Relaxed structures from a DFT study of an adlayer of iPr-amd on Cu(111)

They can include metastable forms and reference structures, such as a clean host or a free molecule. Learned potentials proposed many of the starting structures, and made any amorphous part.

A slab (C16Cu100H34N4), relaxed in rev-vdW-DF2 with the first 50 atoms held:
154
Lattice="12.7551 0 0 -6.3776 11.0463 0 0 0 27.5" pbc="T T F"
Cu 1.275 0.736 6
Cu 3.826 0.736 6
Cu 6.378 0.736 6
Cu 8.929 0.736 6
Cu 11.48 0.736 6
Cu 0 2.946 6
Cu 2.551 2.946 6
Cu 5.102 2.946 6
Cu 7.653 2.946 6
Cu 10.204 2.946 6
Cu -1.276 5.155 6
Cu 1.275 5.155 6
Cu 3.826 5.155 6
Cu 6.378 5.155 6
Cu 8.929 5.155 6
Cu -2.551 7.364 6
Cu 0 7.364 6
Cu 2.551 7.364 6
Cu 5.102 7.364 6
Cu 7.653 7.364 6
Cu -3.827 9.573 6
Cu -1.276 9.573 6
Cu 1.275 9.573 6
Cu 3.826 9.573 6
Cu 6.378 9.573 6
Cu 0 0 8.083
Cu 2.551 0 8.083
Cu 5.102 0 8.083
Cu 7.653 0 8.083
Cu 10.204 0 8.083
Cu -1.276 2.209 8.083
Cu 1.276 2.209 8.083
Cu 3.826 2.209 8.083
Cu 6.378 2.209 8.083
Cu 8.929 2.209 8.083
Cu -2.551 4.418 8.083
Cu 0 4.418 8.083
Cu 2.551 4.418 8.083
Cu 5.102 4.418 8.083
Cu 7.653 4.418 8.083
Cu -3.827 6.628 8.083
Cu -1.276 6.628 8.083
Cu 1.275 6.628 8.083
Cu 3.826 6.628 8.083
Cu 6.378 6.628 8.083
Cu -5.102 8.837 8.083
Cu -2.551 8.837 8.083
Cu 0 8.837 8.083
Cu 2.551 8.837 8.083
Cu 5.102 8.837 8.083
Cu 2.546 1.47 10.136
Cu 5.097 1.468 10.129
Cu 7.651 1.474 10.143
Cu -1.281 3.683 10.134
Cu 1.281 3.692 10.127
Cu 6.373 3.687 10.136
Cu 8.916 3.687 10.132
Cu -2.557 5.895 10.145
Cu 0.003 5.893 10.139
Cu 7.642 5.901 10.13
Cu -3.83 8.106 10.138
Cu -1.275 8.104 10.14
Cu -2.554 10.312 10.132
Cu -0.004 10.306 10.136
Cu 2.552 10.308 10.14
Cu -0.019 1.46 10.169
Cu 10.226 1.455 10.183
Cu 3.825 3.713 10.171
Cu 2.568 5.901 10.208
Cu 5.08 5.887 10.176
Cu 1.302 8.077 10.188
Cu 3.808 8.092 10.181
Cu 6.364 8.138 10.186
Cu -5.128 10.302 10.175
Cu 5.115 10.323 10.208
Cu 3.828 0.733 12.2
Cu 6.367 0.731 12.216
Cu 8.893 0.739 12.195
Cu 1.301 0.752 12.193
Cu 2.528 2.928 12.166
Cu 5.128 2.906 12.151
Cu 7.648 2.947 12.208
Cu 0.001 2.973 12.162
Cu 10.167 2.995 12.154
Cu 1.231 5.141 12.193
Cu -1.296 5.166 12.206
Cu 6.399 5.154 12.187
Cu 8.919 5.167 12.215
Cu 7.67 7.35 12.171
Cu -2.557 7.368 12.214
Cu -0.04 7.357 12.182
Cu 5.113 7.367 12.189
Cu -3.8 9.578 12.174
Cu -1.284 9.575 12.21
Cu 1.242 9.596 12.177
Cu 3.787 9.581 12.183
Cu 11.461 0.767 12.358
Cu 3.836 5.132 12.356
Cu 2.553 7.338 12.383
Cu 6.363 9.604 12.381
H 10.731 2.624 14.092
H 4.613 3.296 14.091
H 7.565 8.165 14.172
H 1.397 8.801 14.18
N 11.669 0.826 14.326
N 3.666 5.09 14.327
N 6.451 9.866 14.348
N 2.508 7.097 14.353
C 11.066 2.017 14.967
C 4.287 3.908 14.967
H 6.276 4.761 15.046
C 3.026 6.049 15.006
C 1.784 8.195 15.033
C 7.19 8.776 15.025
C 5.945 10.92 15.002
H 9.072 1.182 15.078
H 2.43 2.793 15.103
H 0.179 3.118 15.072
H 5.482 7.447 15.142
H 3.497 9.52 15.117
H -0.056 7.051 15.206
H -3.729 9.931 15.169
C 9.766 1.74 15.726
C -0.721 2.962 15.689
C 3.334 2.964 15.71
C 5.598 4.195 15.705
H 3.832 1.99 15.842
H -1.209 3.942 15.814
C 0.512 7.792 15.79
C 6.292 7.806 15.798
C -4.284 9.186 15.763
C 2.695 9.169 15.785
H -3.637 8.302 15.872
H -0.128 8.681 15.91
H 9.286 2.697 15.986
H 6.09 3.242 15.954
H 6.885 6.935 16.115
H 2.108 10.045 16.101
C 12.527 0.015 16.497
C 2.848 5.92 16.506
H 5.471 4.765 16.636
H 0.707 0.565 16.69
H 9.903 1.167 16.654
H -0.409 2.612 16.682
H 3.029 3.323 16.701
H 1.917 5.371 16.719
H 5.832 8.245 16.696
H 3.164 8.738 16.682
H 0.7 7.38 16.79
H -4.458 9.597 16.766
H 11.71 0.569 16.963
H 3.673 5.371 16.962
H 2.78 6.894 16.993
H 6.224 10.091 16.991

A slab (C16Cu100H34N4), relaxed in rev-vdW-DF2 with the first 50 atoms held:
154
Lattice="12.7551 0 0 -6.3776 11.0463 0 0 0 27.5" pbc="T T F"
Cu 1.275 0.736 6
Cu 3.826 0.736 6
Cu 6.378 0.736 6
Cu 8.929 0.736 6
Cu 11.48 0.736 6
Cu 0 2.946 6
Cu 2.551 2.946 6
Cu 5.102 2.946 6
Cu 7.653 2.946 6
Cu 10.204 2.946 6
Cu -1.276 5.155 6
Cu 1.275 5.155 6
Cu 3.826 5.155 6
Cu 6.378 5.155 6
Cu 8.929 5.155 6
Cu -2.551 7.364 6
Cu 0 7.364 6
Cu 2.551 7.364 6
Cu 5.102 7.364 6
Cu 7.653 7.364 6
Cu -3.827 9.573 6
Cu -1.276 9.573 6
Cu 1.275 9.573 6
Cu 3.826 9.573 6
Cu 6.378 9.573 6
Cu 0 0 8.083
Cu 2.551 0 8.083
Cu 5.102 0 8.083
Cu 7.653 0 8.083
Cu 10.204 0 8.083
Cu -1.276 2.209 8.083
Cu 1.276 2.209 8.083
Cu 3.826 2.209 8.083
Cu 6.378 2.209 8.083
Cu 8.929 2.209 8.083
Cu -2.551 4.418 8.083
Cu 0 4.418 8.083
Cu 2.551 4.418 8.083
Cu 5.102 4.418 8.083
Cu 7.653 4.418 8.083
Cu -3.827 6.628 8.083
Cu -1.276 6.628 8.083
Cu 1.275 6.628 8.083
Cu 3.826 6.628 8.083
Cu 6.378 6.628 8.083
Cu -5.102 8.837 8.083
Cu -2.551 8.837 8.083
Cu 0 8.837 8.083
Cu 2.551 8.837 8.083
Cu 5.102 8.837 8.083
Cu 2.553 1.474 10.14
Cu -1.282 3.681 10.135
Cu 1.278 3.685 10.129
Cu 3.822 3.684 10.131
Cu 6.37 3.681 10.139
Cu 8.921 3.675 10.128
Cu -2.553 5.885 10.13
Cu -0.003 5.894 10.14
Cu 2.553 5.896 10.135
Cu 5.096 5.896 10.139
Cu 7.649 5.89 10.143
Cu -3.828 8.102 10.135
Cu 1.273 8.11 10.14
Cu 6.372 8.109 10.14
Cu -5.115 10.315 10.131
Cu 7.623 1.448 10.188
Cu -0.029 1.462 10.173
Cu 5.116 1.459 10.179
Cu 10.214 1.461 10.178
Cu -1.275 8.131 10.18
Cu 3.829 8.139 10.186
Cu -2.533 10.305 10.175
Cu -0.018 10.319 10.205
Cu 2.567 10.304 10.185
Cu 5.085 10.325 10.207
Cu 1.294 0.736 12.173
Cu 3.793 0.761 12.205
Cu 8.911 0.755 12.199
Cu 0.016 3 12.152
Cu 2.545 2.961 12.201
Cu 5.077 2.979 12.174
Cu 7.651 2.98 12.172
Cu 10.185 2.977 12.185
Cu -1.281 5.16 12.201
Cu 1.279 5.16 12.214
Cu 3.821 5.158 12.208
Cu 6.371 5.159 12.211
Cu 8.916 5.152 12.213
Cu -2.582 7.316 12.152
Cu 0.013 7.341 12.191
Cu 2.542 7.335 12.176
Cu 5.123 7.342 12.18
Cu 7.648 7.352 12.206
Cu 1.287 9.548 12.191
Cu -3.854 9.57 12.17
Cu 6.406 9.553 12.2
Cu 6.35 0.719 12.378
Cu 11.486 0.768 12.352
Cu -1.294 9.549 12.351
Cu 3.847 9.595 12.381
H -0.075 2.372 14.084
H -2.506 7.957 14.081
H 6.928 2.501 14.163
H 3.221 7.84 14.171
N 11.609 0.649 14.323
N 6.058 0.663 14.342
N -1.43 9.677 14.32
N 4.114 9.667 14.348
C -0.437 1.78 14.96
C 6.613 1.856 15.017
H 10.575 3.063 15.048
H -0.402 7.263 15.048
C -2.143 8.548 14.957
C 3.542 8.482 15.024
C -0.951 10.726 14.997
C 4.744 10.65 15.001
H 1.45 0.715 15.112
H 8.634 1.075 15.107
H 1.53 9.284 15.11
H -4.027 9.618 15.108
H 4.669 2.813 15.203
H 5.472 7.496 15.207
C 0.86 1.434 15.703
C -1.345 2.765 15.701
C -1.238 7.562 15.7
C -3.44 8.897 15.698
C 7.919 1.587 15.771
H 1.463 2.35 15.809
C 5.607 2.732 15.776
C 4.538 7.596 15.784
H -4.047 7.982 15.801
C 2.24 8.768 15.777
H -0.771 3.673 15.948
H 6.023 3.748 15.876
H 4.107 6.588 15.894
H -1.813 6.655 15.947
H 8.365 2.544 16.08
H 1.783 7.817 16.09
C 4.952 10.56 16.5
C -1.16 10.818 16.495
H 10.989 2.367 16.636
H -0.817 7.961 16.635
H 4.265 0.284 16.704
H 0.701 1.017 16.707
H 7.791 0.969 16.672
H -3.283 9.31 16.704
H 2.373 9.389 16.675
H 5.902 10.046 16.71
H 5.371 2.368 16.785
H 4.786 7.964 16.789
H 6.014 0.335 16.982
H 11.374 0.504 16.959
H -1.202 9.829 16.954
H 4.153 9.999 16.987

A slab (C24Cu100H51N6), relaxed in rev-vdW-DF2 with the first 50 atoms held:
181
Lattice="12.7551 0 0 -6.3776 11.0463 0 0 0 27.5" pbc="T T F"
Cu 1.275 0.736 6
Cu 3.826 0.736 6
Cu 6.378 0.736 6
Cu 8.929 0.736 6
Cu 11.48 0.736 6
Cu 0 2.946 6
Cu 2.551 2.946 6
Cu 5.102 2.946 6
Cu 7.653 2.946 6
Cu 10.204 2.946 6
Cu -1.276 5.155 6
Cu 1.275 5.155 6
Cu 3.826 5.155 6
Cu 6.378 5.155 6
Cu 8.929 5.155 6
Cu -2.551 7.364 6
Cu 0 7.364 6
Cu 2.551 7.364 6
Cu 5.102 7.364 6
Cu 7.653 7.364 6
Cu -3.827 9.573 6
Cu -1.276 9.573 6
Cu 1.275 9.573 6
Cu 3.826 9.573 6
Cu 6.378 9.573 6
Cu 0 0 8.083
Cu 2.551 0 8.083
Cu 5.102 0 8.083
Cu 7.653 0 8.083
Cu 10.204 0 8.083
Cu -1.276 2.209 8.083
Cu 1.276 2.209 8.083
Cu 3.826 2.209 8.083
Cu 6.378 2.209 8.083
Cu 8.929 2.209 8.083
Cu -2.551 4.418 8.083
Cu 0 4.418 8.083
Cu 2.551 4.418 8.083
Cu 5.102 4.418 8.083
Cu 7.653 4.418 8.083
Cu -3.827 6.628 8.083
Cu -1.276 6.628 8.083
Cu 1.275 6.628 8.083
Cu 3.826 6.628 8.083
Cu 6.378 6.628 8.083
Cu -5.102 8.837 8.083
Cu -2.551 8.837 8.083
Cu 0 8.837 8.083
Cu 2.551 8.837 8.083
Cu 5.102 8.837 8.083
Cu 2.537 1.487 10.126
Cu 7.651 1.481 10.12
Cu -0.007 5.891 10.125
Cu 5.095 5.886 10.149
Cu 1.256 8.101 10.116
Cu 3.821 8.114 10.104
Cu 6.397 8.101 10.103
Cu -5.102 10.323 10.116
Cu -2.554 10.31 10.119
Cu -0.013 10.309 10.119
Cu 2.54 10.316 10.122
Cu -0.028 1.496 10.215
Cu 5.09 1.519 10.183
Cu 10.222 1.468 10.178
Cu -1.27 3.683 10.17
Cu 1.241 3.667 10.173
Cu 3.838 3.699 10.229
Cu 6.336 3.683 10.188
Cu 8.923 3.714 10.174
Cu -2.594 5.897 10.218
Cu 2.59 5.872 10.159
Cu 7.656 5.867 10.202
Cu -3.808 8.077 10.178
Cu -1.321 8.069 10.181
Cu 5.101 10.352 10.166
Cu 3.793 0.709 12.149
Cu 7.606 2.915 12.146
Cu 1.299 5.192 12.138
Cu 2.532 7.404 12.136
Cu 5.11 7.449 12.087
Cu -1.284 9.582 12.148
Cu 6.403 9.569 12.127
Cu 1.284 0.717 12.177
Cu 6.377 0.714 12.156
Cu 8.906 0.728 12.177
Cu 2.521 2.927 12.172
Cu 10.181 2.953 12.161
Cu -1.262 5.194 12.162
Cu 6.353 5.169 12.221
Cu 0.009 7.375 12.17
Cu 7.631 7.378 12.193
Cu -3.832 9.573 12.172
Cu 1.263 9.578 12.183
Cu 3.79 9.589 12.152
Cu 11.482 0.731 12.401
Cu -0.024 2.989 12.39
Cu 8.905 5.139 12.443
Cu 3.858 5.201 12.353
Cu 5.066 2.896 12.502
Cu -2.577 7.347 12.456
H 4.898 7.34 14.01
H 5.617 0.265 14.227
H 1.817 4.741 14.213
H 10.075 2.833 14.317
H 7.533 3.702 14.307
N 4.499 5.347 14.272
H -1.867 9.048 14.296
H 5.031 9.799 14.28
N 11.919 0.73 14.352
N -0.271 2.964 14.372
H -0.646 4.977 14.43
H 3.244 0.564 14.523
N 4.819 3.062 14.505
N 8.944 5.165 14.461
H 2.438 7.048 14.528
N -2.659 7.18 14.459
H -0.006 7.383 14.641
H 8.74 1.805 14.88
C 4.556 6.7 14.864
H 7.058 8.995 14.853
H 6.807 1.357 14.985
C -0.385 1.801 15.013
C 8.328 3.944 15.048
C 4.534 4.251 15.045
C 5.45 10.481 15.048
C 5.834 0.87 15.13
C 9.28 2.744 15.075
C -0.127 4.245 15.088
C -3.247 6.177 15.129
C -1.93 8.294 15.113
H -5.126 10.628 15.148
H 2.575 2.053 15.199
C 1.32 4.659 15.198
H 3.293 8.416 15.235
C 3.215 7.322 15.259
C 3.335 1.279 15.364
C 4.739 1.896 15.399
C 6.842 9.914 15.419
H 6.63 6.66 15.469
C -0.477 7.954 15.46
H 0.108 8.878 15.596
H 1.404 5.621 15.712
H 1.869 3.909 15.776
H 3.416 10.735 15.758
C 5.651 6.906 15.908
H 5.925 0.171 15.976
H 9.774 2.634 16.053
H -3.682 9.134 16.117
H 5.667 7.957 16.206
C 4.405 10.492 16.178
H 3.099 0.743 16.295
H 2.87 7.034 16.266
C -2.602 9.045 16.272
H -2.179 10.054 16.31
H 4.927 2.236 16.429
H 6.879 3.135 16.389
C 7.587 3.974 16.396
H -0.396 7.369 16.39
C 0.031 1.7 16.475
C 4.187 4.346 16.53
C -0.756 4.424 16.478
H 6.939 9.679 16.492
H -1.735 3.949 16.575
H 7.028 4.897 16.557
H -0.888 5.498 16.629
C -3.325 6.242 16.643
H 0.354 0.693 16.734
H 0.869 2.374 16.675
H 4.339 9.506 16.656
H 3.489 3.551 16.816
H 3.703 5.296 16.76
H 5.508 6.324 16.825
H 8.538 6.81 16.95
H 11 0.172 16.968
H 9.378 5.254 17.091
H -2.452 6.738 17.065
H -0.787 1.972 17.153
H 5.072 4.238 17.171
H 8.251 3.805 17.256
H -0.108 4.074 17.292
H -2.424 8.596 17.257

A slab (C24Cu100H51N6), relaxed in rev-vdW-DF2 with the first 50 atoms held:
181
Lattice="12.7551 0 0 -6.3776 11.0463 0 0 0 27.5" pbc="T T F"
Cu 1.275 0.736 6
Cu 3.826 0.736 6
Cu 6.378 0.736 6
Cu 8.929 0.736 6
Cu 11.48 0.736 6
Cu 0 2.946 6
Cu 2.551 2.946 6
Cu 5.102 2.946 6
Cu 7.653 2.946 6
Cu 10.204 2.946 6
Cu -1.276 5.155 6
Cu 1.275 5.155 6
Cu 3.826 5.155 6
Cu 6.378 5.155 6
Cu 8.929 5.155 6
Cu -2.551 7.364 6
Cu 0 7.364 6
Cu 2.551 7.364 6
Cu 5.102 7.364 6
Cu 7.653 7.364 6
Cu -3.827 9.573 6
Cu -1.276 9.573 6
Cu 1.275 9.573 6
Cu 3.826 9.573 6
Cu 6.378 9.573 6
Cu 0 0 8.083
Cu 2.551 0 8.083
Cu 5.102 0 8.083
Cu 7.653 0 8.083
Cu 10.204 0 8.083
Cu -1.276 2.209 8.083
Cu 1.276 2.209 8.083
Cu 3.826 2.209 8.083
Cu 6.378 2.209 8.083
Cu 8.929 2.209 8.083
Cu -2.551 4.418 8.083
Cu 0 4.418 8.083
Cu 2.551 4.418 8.083
Cu 5.102 4.418 8.083
Cu 7.653 4.418 8.083
Cu -3.827 6.628 8.083
Cu -1.276 6.628 8.083
Cu 1.275 6.628 8.083
Cu 3.826 6.628 8.083
Cu 6.378 6.628 8.083
Cu -5.102 8.837 8.083
Cu -2.551 8.837 8.083
Cu 0 8.837 8.083
Cu 2.551 8.837 8.083
Cu 5.102 8.837 8.083
Cu 2.538 1.474 10.133
Cu 7.658 1.479 10.118
Cu -0.004 5.885 10.127
Cu 1.256 8.091 10.118
Cu 3.816 8.106 10.105
Cu 6.39 8.108 10.114
Cu -5.114 10.322 10.127
Cu -2.552 10.311 10.12
Cu -0.004 10.308 10.114
Cu 2.544 10.309 10.125
Cu -0.028 1.474 10.219
Cu 5.092 1.513 10.189
Cu 10.228 1.462 10.176
Cu -1.262 3.669 10.163
Cu 1.25 3.656 10.173
Cu 3.842 3.686 10.233
Cu 6.34 3.675 10.182
Cu 8.925 3.72 10.169
Cu -2.589 5.899 10.205
Cu 2.59 5.861 10.164
Cu 5.087 5.878 10.15
Cu 7.653 5.878 10.187
Cu -3.815 8.086 10.16
Cu -1.315 8.07 10.173
Cu 5.098 10.348 10.191
Cu 6.394 0.706 12.149
Cu 7.627 2.92 12.145
Cu 10.173 2.944 12.148
Cu -1.269 5.162 12.149
Cu 1.295 5.178 12.139
Cu 2.525 7.38 12.145
Cu 5.103 7.425 12.086
Cu -1.265 9.595 12.134
Cu 1.286 0.706 12.21
Cu 3.808 0.711 12.176
Cu 8.922 0.719 12.167
Cu 2.541 2.898 12.18
Cu 6.347 5.159 12.191
Cu 0.003 7.365 12.185
Cu 7.62 7.396 12.187
Cu -3.846 9.596 12.15
Cu 1.269 9.558 12.182
Cu 3.79 9.562 12.166
Cu 6.386 9.572 12.187
Cu -0.027 2.903 12.342
Cu 3.837 5.124 12.381
Cu 8.889 5.182 12.402
Cu -2.563 7.389 12.364
Cu 11.47 0.683 12.502
Cu 5.102 2.866 12.538
H 4.482 7.251 13.886
H 1.016 4.571 14.001
H 10.165 3.149 14.168
H -2.392 9.44 14.163
H 6.179 0.346 14.262
N -0.045 2.856 14.319
N 4.423 5.25 14.293
N -2.868 7.456 14.319
H 7.675 3.727 14.416
N 8.847 5.397 14.404
N 11.712 0.772 14.509
N 5.046 3.034 14.559
H 4.791 9.854 14.567
H 3.707 0.646 14.705
H 7.301 1.651 14.737
H -1.237 5.303 14.709
H 9.082 0.104 14.781
C 4.477 6.625 14.815
C 0.547 4.075 14.891
H 2.324 6.838 14.94
H -0.375 8.437 14.897
C -3.368 6.441 15.031
H 6.608 6.375 15.035
C -2.519 8.717 14.998
C 6.452 1.047 15.079
C -0.534 1.869 15.078
C 9.619 3.187 15.128
C 8.458 4.147 15.082
C 4.713 4.212 15.091
H 2.456 3.219 15.276
H 6.051 8.02 15.318
C 4.77 10.692 15.295
H 9.28 2.178 15.366
C -0.41 5.138 15.415
H -4.081 10.196 15.408
C 5.271 1.916 15.487
H 0.139 6.088 15.504
C 5.803 6.967 15.495
C 3.215 7.139 15.514
H 3.237 8.235 15.515
C 4.03 1.058 15.679
C -1.132 8.678 15.663
C 3.298 10.885 15.67
C 1.73 3.849 15.802
C -3.691 9.268 15.849
H 6.784 0.425 15.926
H 10.333 3.511 15.893
H -4.526 8.559 15.864
H 2.192 4.818 16.003
H 3.185 1.616 16.102
H -0.878 9.66 16.082
H 2.88 9.955 16.083
H 6.633 10.167 16.335
H 4.253 0.227 16.358
H 9.541 0.611 16.442
H -0.827 4.908 16.406
H 5.536 2.325 16.473
C 7.844 4.15 16.49
H -1.041 7.935 16.467
C 5.553 10.195 16.524
C -0.551 2.024 16.591
H 7.294 3.206 16.6
C 4.58 4.353 16.605
C -3.301 6.478 16.55
H 3.096 6.81 16.558
H 5.799 6.795 16.583
H 7.157 4.979 16.655
H 1.487 3.388 16.769
H 5.219 9.176 16.756
H -0.494 3.071 16.886
H 4.179 5.326 16.883
H -2.82 5.57 16.925
H -2.728 7.325 16.917
H -3.408 9.481 16.892
H 0.297 1.496 17.05
H 11.281 1.616 17.01
H 3.892 3.592 16.991
H 8.453 6.542 16.995
H 5.526 4.221 17.133
H 8.602 4.159 17.285
H 5.369 10.787 17.427

A slab (C24Cu100H51N6), relaxed in rev-vdW-DF2 with the first 50 atoms held:
181
Lattice="12.7551 0 0 -6.3776 11.0463 0 0 0 27.5" pbc="T T F"
Cu 1.275 0.736 6
Cu 3.826 0.736 6
Cu 6.378 0.736 6
Cu 8.929 0.736 6
Cu 11.48 0.736 6
Cu 0 2.946 6
Cu 2.551 2.946 6
Cu 5.102 2.946 6
Cu 7.653 2.946 6
Cu 10.204 2.946 6
Cu -1.276 5.155 6
Cu 1.275 5.155 6
Cu 3.826 5.155 6
Cu 6.378 5.155 6
Cu 8.929 5.155 6
Cu -2.551 7.364 6
Cu 0 7.364 6
Cu 2.551 7.364 6
Cu 5.102 7.364 6
Cu 7.653 7.364 6
Cu -3.827 9.573 6
Cu -1.276 9.573 6
Cu 1.275 9.573 6
Cu 3.826 9.573 6
Cu 6.378 9.573 6
Cu 0 0 8.083
Cu 2.551 0 8.083
Cu 5.102 0 8.083
Cu 7.653 0 8.083
Cu 10.204 0 8.083
Cu -1.276 2.209 8.083
Cu 1.276 2.209 8.083
Cu 3.826 2.209 8.083
Cu 6.378 2.209 8.083
Cu 8.929 2.209 8.083
Cu -2.551 4.418 8.083
Cu 0 4.418 8.083
Cu 2.551 4.418 8.083
Cu 5.102 4.418 8.083
Cu 7.653 4.418 8.083
Cu -3.827 6.628 8.083
Cu -1.276 6.628 8.083
Cu 1.275 6.628 8.083
Cu 3.826 6.628 8.083
Cu 6.378 6.628 8.083
Cu -5.102 8.837 8.083
Cu -2.551 8.837 8.083
Cu 0 8.837 8.083
Cu 2.551 8.837 8.083
Cu 5.102 8.837 8.083
Cu 2.562 1.471 10.126
Cu -1.283 3.686 10.125
Cu 1.276 3.68 10.118
Cu 8.924 3.669 10.111
Cu -2.558 5.902 10.115
Cu -0.009 5.903 10.122
Cu -3.815 8.11 10.109
Cu 1.274 8.099 10.124
Cu 6.355 8.102 10.13
Cu -5.108 10.308 10.123
Cu -0.025 1.453 10.161
Cu 5.115 1.468 10.169
Cu 7.622 1.452 10.163
Cu 10.224 1.459 10.172
Cu 3.819 3.715 10.179
Cu 6.355 3.712 10.177
Cu 2.583 5.875 10.174
Cu 5.08 5.876 10.221
Cu 7.612 5.874 10.156
Cu 3.834 8.131 10.189
Cu -1.275 8.154 10.184
Cu -2.524 10.309 10.184
Cu -0.024 10.322 10.207
Cu 2.572 10.295 10.17
Cu 5.082 10.323 10.208
Cu -0.009 2.978 12.134
Cu 7.662 2.986 12.132
Cu 8.944 5.144 12.144
Cu 1.231 5.152 12.146
Cu 7.688 7.406 12.089
Cu 1.283 9.539 12.147
Cu 1.302 0.729 12.151
Cu 3.794 0.748 12.209
Cu 8.925 0.739 12.152
Cu 2.518 2.93 12.172
Cu 5.062 2.943 12.175
Cu 10.198 2.962 12.182
Cu -1.299 5.162 12.183
Cu -2.562 7.343 12.161
Cu 2.536 7.344 12.152
Cu -0.014 7.359 12.17
Cu 5.116 7.372 12.199
Cu -3.835 9.579 12.183
Cu 6.417 9.573 12.188
Cu 6.345 0.709 12.333
Cu 11.496 0.752 12.362
Cu 6.335 5.158 12.377
Cu 3.862 9.569 12.414
Cu 3.748 5.132 12.528
Cu -1.321 9.551 12.499
H 7.856 6.802 13.881
H 7.257 2.46 13.988
H 0.429 1.95 14.152
H 1.457 9.652 14.175
N 11.705 0.545 14.319
N 6.307 0.682 14.309
H 1.024 4.83 14.261
N 6.152 5.748 14.284
H 3.217 7.806 14.444
N 4.068 9.659 14.417
N -1.372 9.821 14.503
N 3.92 5.186 14.552
H -2.804 8.37 14.564
H 9.02 0.876 14.699
H 2.519 2.839 14.713
H 1.598 6.455 14.725
C 7.315 6.482 14.809
H -0.634 7.216 14.787
C 7.065 1.807 14.879
H -1.446 3.197 14.884
H 8.582 4.729 14.926
C -0.132 1.482 14.991
H 6.025 8.197 15.039
C 4.701 10.654 15.037
C 1.498 5.42 15.073
C 5.107 5.485 15.082
C 3.183 8.699 15.102
C 1.769 9.218 15.142
C -0.681 10.814 15.07
H 5.364 3.028 15.265
H 7.729 8.546 15.306
C -2.069 8.773 15.292
H 1.932 0.873 15.4
C 8.464 1.514 15.402
H 1.07 8.42 15.397
H 9.013 2.464 15.487
C 2.839 4.831 15.483
C 8.392 5.647 15.506
H -3.427 6.217 15.513
C 6.947 7.801 15.491
C -0.857 2.667 15.652
C 2.714 3.329 15.684
C -1.166 7.597 15.673
C 0.935 0.746 15.842
C 6.276 2.72 15.789
H 0.794 5.404 15.921
H 1.689 10.011 15.893
H -5.638 10.714 15.859
H 6.882 3.608 15.982
H 3.618 2.878 16.11
H -0.133 3.381 16.064
H -1.762 6.77 16.085
H -3.458 10.128 16.322
H 8.474 1.042 16.396
H 1.881 3.111 16.364
H -0.434 7.87 16.447
H 11.212 2.379 16.459
H 3.063 5.272 16.466
H 8.165 5.37 16.547
C 3.491 8.183 16.517
C -2.893 9.208 16.517
C 5.297 5.444 16.596
H 2.951 7.235 16.634
H 6.81 7.71 16.581
C 4.704 10.741 16.555
C -0.54 10.882 16.583
H 4.554 8.007 16.686
H 6.005 2.283 16.758
H -3.609 8.41 16.751
H 6.716 0.409 16.877
H 11.529 0.617 16.915
H 0.978 1.099 16.885
H 6.341 5.575 16.873
H 3.677 10.708 16.933
H 4.957 0.31 17.039
H 4.973 4.472 16.986
H -0.433 9.881 17.007
H 5.26 9.91 17.005
H 4.717 6.205 17.122
H 3.117 8.851 17.303
H -2.291 9.35 17.42
